Relaxed structures: amorphous Al0.9Sn0.1O1.13N0.28 on GaN

The learned potential PET-MAD made the insulator by melting and quenching. DFT then relaxed each cell, the stacks only partly.

A periodic stack with two interfaces, and hydrogen caps where the channel is cut (Al52Ga120H18N138O72Sn6), relaxed in r2SCAN:
406
Lattice="9.5674 5.5237 0 -9.5674 5.5237 0 0 0 47.8495" pbc="T T T"
Ga 1.563 2.727 0
Ga 1.426 8.234 0.045
Ga -0.087 5.425 0.12
Ga 6.323 5.529 0.057
Ga -3.217 5.567 0.146
N -6.356 7.31 0.474
N 3.117 7.359 0.526
N -0.079 1.874 0.626
N -4.849 4.618 0.605
N 7.974 4.634 0.573
N -3.123 7.434 0.626
N 1.525 10.126 0.642
N -1.687 4.546 0.713
N 1.571 4.56 0.667
N 4.731 4.602 0.654
N 6.295 7.383 0.667
N -0.046 7.229 0.815
Ga -6.365 7.353 2.512
Ga 3.18 7.361 2.548
Ga -0.015 1.846 2.582
Ga -3.198 1.852 2.595
Ga -7.978 4.611 2.582
Ga -4.802 4.603 2.577
Ga -1.603 4.592 2.631
Ga 1.595 4.6 2.602
Ga 4.773 4.597 2.586
Ga 7.978 4.606 2.57
Ga -3.178 7.388 2.575
Ga -0.009 7.35 2.679
N 0 0 3.237
N -4.784 2.762 3.237
N -1.595 2.762 3.237
N 1.595 2.762 3.237
N 4.784 2.762 3.237
N -6.378 5.524 3.237
N -3.189 5.524 3.237
N 0 5.524 3.237
N 3.189 5.524 3.237
N 6.378 5.524 3.237
N -1.595 8.286 3.237
N 1.595 8.286 3.237
Ga 0 0 5.194
Ga -4.784 2.762 5.194
Ga -1.595 2.762 5.194
Ga 1.595 2.762 5.194
Ga 4.784 2.762 5.194
Ga -6.378 5.524 5.194
Ga -3.189 5.524 5.194
Ga 0 5.524 5.194
Ga 3.189 5.524 5.194
Ga 6.378 5.524 5.194
Ga -1.595 8.286 5.194
Ga 1.595 8.286 5.194
N -3.189 1.841 5.835
N 0 1.841 5.835
N 3.189 1.841 5.835
N -7.973 4.603 5.835
N -4.784 4.603 5.835
N -1.595 4.603 5.835
N 1.595 4.603 5.835
N 4.784 4.603 5.835
N 7.973 4.603 5.835
N -3.189 7.365 5.835
N 0 7.365 5.835
N 3.189 7.365 5.835
Ga -3.189 1.841 7.792
Ga 0 1.841 7.792
Ga 3.189 1.841 7.792
Ga -7.973 4.603 7.792
Ga -4.784 4.603 7.792
Ga -1.595 4.603 7.792
Ga 1.595 4.603 7.792
Ga 4.784 4.603 7.792
Ga 7.973 4.603 7.792
Ga -3.189 7.365 7.792
Ga 0 7.365 7.792
Ga 3.189 7.365 7.792
N 0 0 8.432
N -4.784 2.762 8.432
N -1.595 2.762 8.432
N 1.595 2.762 8.432
N 4.784 2.762 8.432
N -6.378 5.524 8.432
N -3.189 5.524 8.432
N 0 5.524 8.432
N 3.189 5.524 8.432
N 6.378 5.524 8.432
N -1.595 8.286 8.432
N 1.595 8.286 8.432
Ga 0 0 10.389
Ga -4.784 2.762 10.389
Ga -1.595 2.762 10.389
Ga 1.595 2.762 10.389
Ga 4.784 2.762 10.389
Ga -6.378 5.524 10.389
Ga -3.189 5.524 10.389
Ga 0 5.524 10.389
Ga 3.189 5.524 10.389
Ga 6.378 5.524 10.389
Ga -1.595 8.286 10.389
Ga 1.595 8.286 10.389
N -3.189 1.841 11.029
N 0 1.841 11.029
N 3.189 1.841 11.029
N -7.973 4.603 11.029
N -4.784 4.603 11.029
N -1.595 4.603 11.029
N 1.595 4.603 11.029
N 4.784 4.603 11.029
N 7.973 4.603 11.029
N -3.189 7.365 11.029
N 0 7.365 11.029
N 3.189 7.365 11.029
H -3.189 1.841 12.049
H 0 1.841 12.049
H 3.189 1.841 12.049
H -7.973 4.603 12.049
H -1.595 4.603 12.049
H 4.784 4.603 12.049
H -3.189 7.365 12.049
H 0 7.365 12.049
H 3.189 7.365 12.049
H -3.189 1.841 16.009
H 0 1.841 16.009
H 3.189 1.841 16.009
H -7.973 4.603 16.009
H -1.595 4.603 16.009
H 4.784 4.603 16.009
H -3.189 7.365 16.009
H 0 7.365 16.009
H 3.189 7.365 16.009
N -3.189 1.841 17.029
N 0 1.841 17.029
N 3.189 1.841 17.029
N -7.973 4.603 17.029
N -4.784 4.603 17.029
N -1.595 4.603 17.029
N 1.595 4.603 17.029
N 4.784 4.603 17.029
N 7.973 4.603 17.029
N -3.189 7.365 17.029
N 0 7.365 17.029
N 3.189 7.365 17.029
Ga 0 0 17.669
Ga -4.784 2.762 17.669
Ga -1.595 2.762 17.669
Ga 1.595 2.762 17.669
Ga 4.784 2.762 17.669
Ga -6.378 5.524 17.669
Ga -3.189 5.524 17.669
Ga 0 5.524 17.669
Ga 3.189 5.524 17.669
Ga 6.378 5.524 17.669
Ga -1.595 8.286 17.669
Ga 1.595 8.286 17.669
N 0 0 19.626
N -4.784 2.762 19.626
N -1.595 2.762 19.626
N 1.595 2.762 19.626
N 4.784 2.762 19.626
N -6.378 5.524 19.626
N -3.189 5.524 19.626
N 0 5.524 19.626
N 3.189 5.524 19.626
N 6.378 5.524 19.626
N -1.595 8.286 19.626
N 1.595 8.286 19.626
Ga -3.189 1.841 20.266
Ga 0 1.841 20.266
Ga 3.189 1.841 20.266
Ga -7.973 4.603 20.266
Ga -4.784 4.603 20.266
Ga -1.595 4.603 20.266
Ga 1.595 4.603 20.266
Ga 4.784 4.603 20.266
Ga 7.973 4.603 20.266
Ga -3.189 7.365 20.266
Ga 0 7.365 20.266
Ga 3.189 7.365 20.266
N -3.189 1.841 22.223
N 0 1.841 22.223
N 3.189 1.841 22.223
N -7.973 4.603 22.223
N -4.784 4.603 22.223
N -1.595 4.603 22.223
N 1.595 4.603 22.223
N 4.784 4.603 22.223
N 7.973 4.603 22.223
N -3.189 7.365 22.223
N 0 7.365 22.223
N 3.189 7.365 22.223
Ga 0 0 22.863
Ga -4.784 2.762 22.863
Ga -1.595 2.762 22.863
Ga 1.595 2.762 22.863
Ga 4.784 2.762 22.863
Ga -6.378 5.524 22.863
Ga -3.189 5.524 22.863
Ga 0 5.524 22.863
Ga 3.189 5.524 22.863
Ga 6.378 5.524 22.863
Ga -1.595 8.286 22.863
Ga 1.595 8.286 22.863
N 0 0 24.82
N -4.784 2.762 24.82
N -1.595 2.762 24.82
N 1.595 2.762 24.82
N 4.784 2.762 24.82
N -6.378 5.524 24.82
N -3.189 5.524 24.82
N 0 5.524 24.82
N 3.189 5.524 24.82
N 6.378 5.524 24.82
N -1.595 8.286 24.82
N 1.595 8.286 24.82
Ga 0.007 1.849 25.444
Ga -1.583 4.61 25.449
Ga 0.012 7.372 25.449
Ga 3.206 1.853 25.494
Ga -7.965 4.607 25.457
Ga -4.782 4.586 25.488
Ga 1.589 4.598 25.452
Ga 4.796 4.599 25.474
Ga 7.967 4.622 25.459
Ga -3.179 7.359 25.485
Ga 3.2 7.365 25.502
Ga 6.366 7.368 25.468
N -3.205 1.866 27.394
N 0.065 1.866 27.379
N -7.919 4.645 27.412
N -4.771 4.557 27.439
N -1.51 4.627 27.364
N 1.599 4.571 27.391
N 4.842 4.605 27.431
N 7.985 4.693 27.421
N 0.082 7.428 27.379
N 3.221 7.324 27.492
N -6.277 7.419 27.499
N -3.089 7.353 27.453
Ga 0.055 0.054 27.992
Ga -1.574 2.786 27.999
Ga 1.636 2.767 28.05
Ga 3.177 5.44 28.015
Ga -6.305 5.543 28.044
Ga -1.484 8.338 27.991
Ga -3.103 5.45 28.062
Ga 0.044 5.573 28.056
Ga 6.385 5.605 28.089
Ga 1.668 8.319 28.069
Ga 4.818 8.246 28.241
Ga -4.622 8.333 28.165
O -1.09 8.897 29.747
N -1.651 2.574 29.803
O 3.216 5.004 29.838
O 0.369 5.93 29.767
O 0.397 0.273 29.906
N -3.12 5.068 29.892
O 1.889 8.817 29.899
O 1.529 2.594 30.037
O 6.058 5.497 30.037
O -6.162 5.811 29.953
N -4.169 8.279 30.125
N 4.825 7.959 30.202
Al -0.235 1.931 30.546
Al -2.967 3.394 30.712
Sn -4.296 6.367 30.724
Al 0.373 9.549 30.734
Al 4.396 6.037 30.768
Al -7.483 6.503 30.94
Sn -2.675 9.419 30.923
Al 3.292 8.547 31.054
Al 2.641 3.831 31.202
Al 1.074 6.366 31.229
O 2.82 6.925 31.695
O 0.409 7.918 31.797
O 3.089 2.174 31.943
O -7.959 5.025 31.893
N -1.11 10.031 32.14
N 1.233 4.745 32.246
O 4.101 4.801 32.154
N -0.125 1.969 32.357
N -2.527 3.746 32.515
O -5.758 3.746 32.67
O -4.419 6.028 32.702
Al -0.626 3.706 32.831
Al -0.94 0.579 33.108
Al -0.17 8.754 33.172
Al -4.076 4.319 33.271
Al -7.146 4.64 33.385
Al -5.506 7.321 33.415
Sn 2.688 5.641 33.541
O -3.915 8.337 33.668
O -6.6 6.055 34.21
O -1.103 7.722 34.178
O 1.155 9.303 34.273
O 1.277 6.739 34.537
O -0.419 4.412 34.551
O 8.055 5.681 34.647
Al -2.719 7.705 34.809
O 3.597 2.785 34.894
Al 4.936 3.996 34.921
Al -0.437 6.18 34.94
O -4.345 4.232 35.056
N 4.033 5.585 35.097
O -2.398 6.064 35.374
O 0.779 1.895 35.54
Al 2.473 1.576 35.648
Al 1.158 8.201 35.811
Al -0.205 3.222 35.886
O -2.986 9.168 35.855
Al 8.087 4.712 36.039
Al -2.905 4.58 36.219
O -1.96 2.974 36.297
Al -5.563 4.139 36.385
O 2.956 8.199 36.367
O 0.001 6.905 36.556
Al 3.799 6.526 36.693
O 0.09 9.513 36.712
O -6.546 5.553 36.758
O 0.554 4.286 37.167
O 2.709 2.456 37.323
Al -2.518 1.69 37.453
O -4.197 4.203 37.515
O 8.095 5.792 37.479
O 5.381 6.646 37.575
Al 2.206 4.067 37.792
Al -0.253 5.755 37.836
O -1.925 5.216 37.865
N 3.077 5.665 38.169
Al -6.821 6.462 38.226
Al -0.134 10.387 38.303
Al -3.017 4.237 38.837
O -8.417 6.015 38.925
O -2.357 2.622 38.954
Al 4.778 5.724 39.264
O 0.367 6.416 39.375
O -5.51 6.868 39.373
O 2.105 3.845 39.536
O -0.899 9.288 39.461
O 4.945 3.929 39.943
O 6.542 5.71 39.921
Al 2.17 5.726 39.974
Al 3.507 2.93 40.082
O -2.619 7.567 40.09
Al -0.784 7.636 40.168
O -3.586 4.856 40.32
Al 6.823 3.956 40.431
Al -4.024 6.538 40.402
Al -2.419 1.72 40.473
O 3.826 6.538 40.649
Sn 1.087 1.044 41.099
O -0.733 1.885 41.105
O 1.403 10.2 41.233
N 2.643 2.261 41.559
O 1.668 5.194 41.658
N -3.246 2.632 41.808
O -0.298 7.279 41.823
O -4.615 6.257 42.026
O -2.067 9.416 42.029
Al -4.111 4.382 42.185
Al 4.6 7.376 42.342
Al -1.484 2.784 42.599
Al 2.377 3.799 42.556
Al 0.257 5.758 42.614
Al -7.523 4.359 42.816
N -5.792 3.651 42.916
O -1.052 4.527 42.861
Al -1.049 8.451 43.035
Al -5.875 7.033 43.127
O 3.931 3.412 43.363
O -7.604 6.172 43.523
O 0.603 9.254 43.733
O -0.812 1.837 43.846
O 1.252 3.519 43.808
N 5.103 6.423 43.81
O -3.484 4.231 43.935
O 1.05 6.213 44.104
N -1.73 7.246 44.324
O -5.029 6.278 44.523
Al 0.714 1.738 44.704
Al -5.232 4.381 44.773
Sn 4.806 4.717 44.865
Sn -1.82 4.693 44.98
Al -3.49 7.138 45.084
Al -0.102 7.01 45.241
Al 6.015 7.391 45.194
Al 1.393 4.557 45.268
Al 1.007 9.82 45.421
O 0.313 0.313 45.911
O -4.757 2.997 45.914
O -6.791 4.621 45.851
O 2.996 5.091 45.949
N -4.094 8.634 45.925
O 1.309 2.834 46.041
O -2.119 2.879 45.954
N -0.162 5.303 46.072
O 6.084 5.901 46.141
O -3.122 5.734 46.164
N 0.257 8.427 46.364
Ga 4.863 2.814 47.691
Ga -6.468 5.413 47.703
Ga -0.021 0.079 47.792
Ga -1.707 2.76 47.822
Ga 3.138 5.471 47.82
Ga -1.416 8.313 47.83
Ga 4.724 8.312 47.783

A periodic stack with two interfaces, and hydrogen caps where the channel is cut (Al52Ga120H18N138O72Sn6), relaxed in r2SCAN:
406
Lattice="9.5674 5.5237 0 -9.5674 5.5237 0 0 0 47.8378" pbc="T T T"
Ga -6.334 5.51 0.041
Ga 0.077 5.503 -0.004
Ga 1.661 8.266 0.029
Ga -1.545 2.769 0.132
Ga -9.499 5.502 0.133
Ga 6.465 5.542 0.079
N 0.002 7.378 0.515
N -4.719 4.618 0.59
N 1.661 4.618 0.644
N 4.856 4.563 0.559
N 3.237 7.337 0.633
N -3.179 7.356 0.644
N -3.131 1.842 0.727
N 0.044 1.823 0.664
N -7.902 4.569 0.688
N -1.531 4.632 0.667
N -6.339 7.342 0.662
N -1.536 10.099 0.695
Ga -3.188 1.845 2.63
Ga 0.008 1.845 2.61
Ga -7.958 4.598 2.624
Ga -4.771 4.605 2.562
Ga -1.59 4.615 2.601
Ga 1.607 4.609 2.575
Ga 4.785 4.597 2.555
Ga -6.373 7.366 2.594
Ga -3.194 7.363 2.584
Ga -0.004 7.368 2.557
Ga 3.2 7.355 2.571
Ga -1.591 10.121 2.62
N 0 0 3.237
N -4.784 2.762 3.237
N -1.595 2.762 3.237
N 1.595 2.762 3.237
N 4.784 2.762 3.237
N -6.378 5.524 3.237
N -3.189 5.524 3.237
N 0 5.524 3.237
N 3.189 5.524 3.237
N 6.378 5.524 3.237
N -1.595 8.286 3.237
N 1.595 8.286 3.237
Ga 0 0 5.194
Ga -4.784 2.762 5.194
Ga -1.595 2.762 5.194
Ga 1.595 2.762 5.194
Ga 4.784 2.762 5.194
Ga -6.378 5.524 5.194
Ga -3.189 5.524 5.194
Ga 0 5.524 5.194
Ga 3.189 5.524 5.194
Ga 6.378 5.524 5.194
Ga -1.595 8.286 5.194
Ga 1.595 8.286 5.194
N -3.189 1.841 5.835
N 0 1.841 5.835
N 3.189 1.841 5.835
N -7.973 4.603 5.835
N -4.784 4.603 5.835
N -1.595 4.603 5.835
N 1.595 4.603 5.835
N 4.784 4.603 5.835
N 7.973 4.603 5.835
N -3.189 7.365 5.835
N 0 7.365 5.835
N 3.189 7.365 5.835
Ga -3.189 1.841 7.792
Ga 0 1.841 7.792
Ga 3.189 1.841 7.792
Ga -7.973 4.603 7.792
Ga -4.784 4.603 7.792
Ga -1.595 4.603 7.792
Ga 1.595 4.603 7.792
Ga 4.784 4.603 7.792
Ga 7.973 4.603 7.792
Ga -3.189 7.365 7.792
Ga 0 7.365 7.792
Ga 3.189 7.365 7.792
N 0 0 8.432
N -4.784 2.762 8.432
N -1.595 2.762 8.432
N 1.595 2.762 8.432
N 4.784 2.762 8.432
N -6.378 5.524 8.432
N -3.189 5.524 8.432
N 0 5.524 8.432
N 3.189 5.524 8.432
N 6.378 5.524 8.432
N -1.595 8.286 8.432
N 1.595 8.286 8.432
Ga 0 0 10.389
Ga -4.784 2.762 10.389
Ga -1.595 2.762 10.389
Ga 1.595 2.762 10.389
Ga 4.784 2.762 10.389
Ga -6.378 5.524 10.389
Ga -3.189 5.524 10.389
Ga 0 5.524 10.389
Ga 3.189 5.524 10.389
Ga 6.378 5.524 10.389
Ga -1.595 8.286 10.389
Ga 1.595 8.286 10.389
N -3.189 1.841 11.029
N 0 1.841 11.029
N 3.189 1.841 11.029
N -7.973 4.603 11.029
N -4.784 4.603 11.029
N -1.595 4.603 11.029
N 1.595 4.603 11.029
N 4.784 4.603 11.029
N 7.973 4.603 11.029
N -3.189 7.365 11.029
N 0 7.365 11.029
N 3.189 7.365 11.029
H -3.189 1.841 12.049
H 0 1.841 12.049
H 3.189 1.841 12.049
H -7.973 4.603 12.049
H -1.595 4.603 12.049
H 4.784 4.603 12.049
H -3.189 7.365 12.049
H 0 7.365 12.049
H 3.189 7.365 12.049
H -3.189 1.841 16.009
H 0 1.841 16.009
H 3.189 1.841 16.009
H -7.973 4.603 16.009
H -1.595 4.603 16.009
H 4.784 4.603 16.009
H -3.189 7.365 16.009
H 0 7.365 16.009
H 3.189 7.365 16.009
N -3.189 1.841 17.029
N 0 1.841 17.029
N 3.189 1.841 17.029
N -7.973 4.603 17.029
N -4.784 4.603 17.029
N -1.595 4.603 17.029
N 1.595 4.603 17.029
N 4.784 4.603 17.029
N 7.973 4.603 17.029
N -3.189 7.365 17.029
N 0 7.365 17.029
N 3.189 7.365 17.029
Ga 0 0 17.669
Ga -4.784 2.762 17.669
Ga -1.595 2.762 17.669
Ga 1.595 2.762 17.669
Ga 4.784 2.762 17.669
Ga -6.378 5.524 17.669
Ga -3.189 5.524 17.669
Ga 0 5.524 17.669
Ga 3.189 5.524 17.669
Ga 6.378 5.524 17.669
Ga -1.595 8.286 17.669
Ga 1.595 8.286 17.669
N 0 0 19.626
N -4.784 2.762 19.626
N -1.595 2.762 19.626
N 1.595 2.762 19.626
N 4.784 2.762 19.626
N -6.378 5.524 19.626
N -3.189 5.524 19.626
N 0 5.524 19.626
N 3.189 5.524 19.626
N 6.378 5.524 19.626
N -1.595 8.286 19.626
N 1.595 8.286 19.626
Ga -3.189 1.841 20.266
Ga 0 1.841 20.266
Ga 3.189 1.841 20.266
Ga -7.973 4.603 20.266
Ga -4.784 4.603 20.266
Ga -1.595 4.603 20.266
Ga 1.595 4.603 20.266
Ga 4.784 4.603 20.266
Ga 7.973 4.603 20.266
Ga -3.189 7.365 20.266
Ga 0 7.365 20.266
Ga 3.189 7.365 20.266
N -3.189 1.841 22.223
N 0 1.841 22.223
N 3.189 1.841 22.223
N -7.973 4.603 22.223
N -4.784 4.603 22.223
N -1.595 4.603 22.223
N 1.595 4.603 22.223
N 4.784 4.603 22.223
N 7.973 4.603 22.223
N -3.189 7.365 22.223
N 0 7.365 22.223
N 3.189 7.365 22.223
Ga 0 0 22.863
Ga -4.784 2.762 22.863
Ga -1.595 2.762 22.863
Ga 1.595 2.762 22.863
Ga 4.784 2.762 22.863
Ga -6.378 5.524 22.863
Ga -3.189 5.524 22.863
Ga 0 5.524 22.863
Ga 3.189 5.524 22.863
Ga 6.378 5.524 22.863
Ga -1.595 8.286 22.863
Ga 1.595 8.286 22.863
N 0 0 24.82
N -4.784 2.762 24.82
N -1.595 2.762 24.82
N 1.595 2.762 24.82
N 4.784 2.762 24.82
N -6.378 5.524 24.82
N -3.189 5.524 24.82
N 0 5.524 24.82
N 3.189 5.524 24.82
N 6.378 5.524 24.82
N -1.595 8.286 24.82
N 1.595 8.286 24.82
Ga -0.014 1.844 25.432
Ga -4.793 4.598 25.449
Ga -1.596 4.612 25.448
Ga 1.606 4.612 25.459
Ga 4.774 4.608 25.496
Ga 7.957 4.606 25.457
Ga -6.388 7.358 25.464
Ga -3.194 7.373 25.474
Ga 0.001 7.382 25.458
Ga 3.173 7.359 25.517
Ga 6.378 7.358 25.474
Ga 1.592 10.116 25.465
N 3.099 1.806 27.43
N -0.084 1.862 27.372
N -4.836 4.588 27.393
N 1.587 4.612 27.404
N 7.912 4.621 27.378
N -1.619 4.655 27.404
N -3.252 7.377 27.437
N -0.027 7.407 27.379
N 6.358 7.362 27.427
N 1.546 10.116 27.408
N 4.731 4.589 27.453
N 3.134 7.352 27.501
Ga 9.501 5.535 27.947
Ga -1.649 2.804 28.021
Ga 1.501 2.775 27.968
Ga 4.706 2.755 28.048
Ga -6.445 5.47 28.049
Ga -3.243 5.54 28.004
Ga 0 5.597 27.954
Ga 4.751 8.272 28.022
Ga 6.353 5.491 28.137
Ga -1.632 8.304 28.073
Ga 3.157 5.492 28.219
Ga 1.512 8.31 28.194
O -0.027 0.015 29.789
O 0.988 2.889 29.802
O -3.625 5.402 29.845
O 0.252 5.609 29.816
O -1.549 8.485 29.828
O -4.589 2.675 29.915
O -1.716 3.325 29.883
O 6.1 5.566 29.931
O -5.247 7.99 29.871
O -6.395 5.344 29.985
N 1.38 8.344 30.115
N 3.168 5.498 30.199
Al -0.202 4.072 30.518
Al -3.308 3.787 30.614
Al -4.978 6.357 30.586
Al 4.779 6.494 30.616
Al 1.567 6.534 30.712
Al -0.377 9.423 30.683
Sn 0.897 1.29 31.106
Al 3.565 3.622 31.083
Al 2.506 9.485 31.086
O 2.473 2.398 31.939
O -8.271 4.963 31.919
O 4.795 3.844 32.237
O -0.153 4.25 32.205
O -4.843 6.265 32.243
O 5.388 6.63 32.257
O 3.238 8.47 32.313
N -1.204 9.935 32.253
N -3.248 3.827 32.413
Sn 6.443 4.808 32.419
O 1.369 6.412 32.441
N -0.041 1.63 32.879
Al 4.835 8.132 33.3
Sn -1.567 3.001 33.378
Al -3.917 5.382 33.361
Al 0.026 10.786 33.372
Al 1.906 2.125 33.685
Al 0.636 5.116 33.674
Al 2.054 7.591 33.684
O -7.847 5.949 34.343
O 1.604 3.721 34.359
N -4.923 4.379 34.504
O 6.244 4.545 34.504
O -1.01 4.685 34.462
O -3.096 6.65 34.514
O 3.652 7.266 34.451
O 0.97 8.869 34.57
N -2.936 2.082 34.676
O 1.175 6.378 34.834
O 8.78 5.401 34.971
Al -6.222 5.581 35.111
N -5.989 7.555 35.219
Sn -4.122 8.38 35.31
Al 7.121 5.911 35.385
Al -1.958 5.683 35.535
Al -3.987 3.299 35.688
Al 0.758 10.36 35.825
Al 2.507 3.586 35.965
Al 0.608 7.622 35.994
O 3.658 4.886 36.105
Al 3.497 6.622 36.122
O -7.033 4.645 36.363
O -0.961 6.8 36.395
O -2.984 4.573 36.478
O 2.122 7.483 37.004
N 4.643 7.909 37.044
O -0.115 9.048 37.038
O 0.519 0.511 37.139
O 6.589 5.917 37.079
O -3.05 8.647 37.054
O 1.423 3.199 37.238
Al 3.095 8.989 37.541
Al -1.562 7.814 37.742
Al -3.57 4.833 38.114
Al 1.122 1.797 38.165
Al 5.981 7.284 38.155
Al 6.142 4.555 38.295
Al 0 10.443 38.404
O -5.296 4.754 38.469
O -2.593 6.229 38.529
O 4.571 4.01 38.836
O -3.04 3.324 38.926
O -6.805 7.046 38.946
N 1.717 9.645 39.021
O -1.623 9.871 39.013
O -0.483 7.143 39.162
Al -6.58 5.399 39.505
O 6.188 6.163 39.514
N -0.103 1.105 39.618
Al 3.583 2.966 39.826
Al -1.424 5.712 39.824
Sn 1.038 8.054 39.99
O -0.462 4.31 40.057
Al 7.782 5.865 40.274
Al 0.066 2.739 40.657
Al -3.025 3.497 40.704
O 2.018 3.121 40.837
O 2.587 7.336 41.038
N -2.782 5.398 41.139
O -6.021 5.506 41.178
N -4.762 8.086 41.182
O -1.816 2.31 41.274
Al -4.395 6.367 41.328
O -4.458 2.954 41.455
O 7.269 4.487 41.624
Al 4.205 7.108 41.818
N 0.081 8.048 41.819
Al 5.55 4.004 41.966
O 4.531 5.423 42.094
O 0.28 2.603 42.561
Al 2.014 2.894 42.591
Al -1.341 8.862 42.629
Al -6.176 5.511 42.946
Sn 1.73 7.931 42.895
Al -1.414 2.647 42.984
Al -2.665 5.698 42.989
O -4.441 5.765 43.172
O -2.372 7.469 43.433
O -7.334 4.341 43.623
O 2.335 4.3 43.627
O -6.784 7.073 43.558
N 3.393 7.129 43.595
O -1.689 4.386 43.691
O -2.394 1.595 43.866
O 5.356 3.926 43.869
Al 3.903 5.173 43.855
O -0.698 9.762 43.928
Al -3.419 8.124 44.838
Al -6.495 7.292 45.333
Al 1.656 10.057 45.331
Al -2.973 1.915 45.434
Al 1.747 4.477 45.351
Al -1.474 4.625 45.448
Al 8.162 4.733 45.391
Al 3.434 7.398 45.418
N 3.181 5.582 45.797
O 0.157 5.194 45.905
O -4.83 7.75 45.901
N 1.796 2.812 45.986
O -6.663 5.618 45.99
O -2.649 5.777 45.994
N 4.994 8.049 45.974
O 1.98 8.414 45.964
O -2.177 8.735 46.013
O -1.714 3.015 46.132
O 7.003 5.84 46.15
O 0.173 10.62 46.144
Ga 3.277 5.494 47.708
Ga -4.697 2.752 47.797
Ga 1.631 2.753 47.807
Ga -3.121 5.545 47.763
Ga -4.763 8.224 47.787
Ga -1.65 8.295 47.8
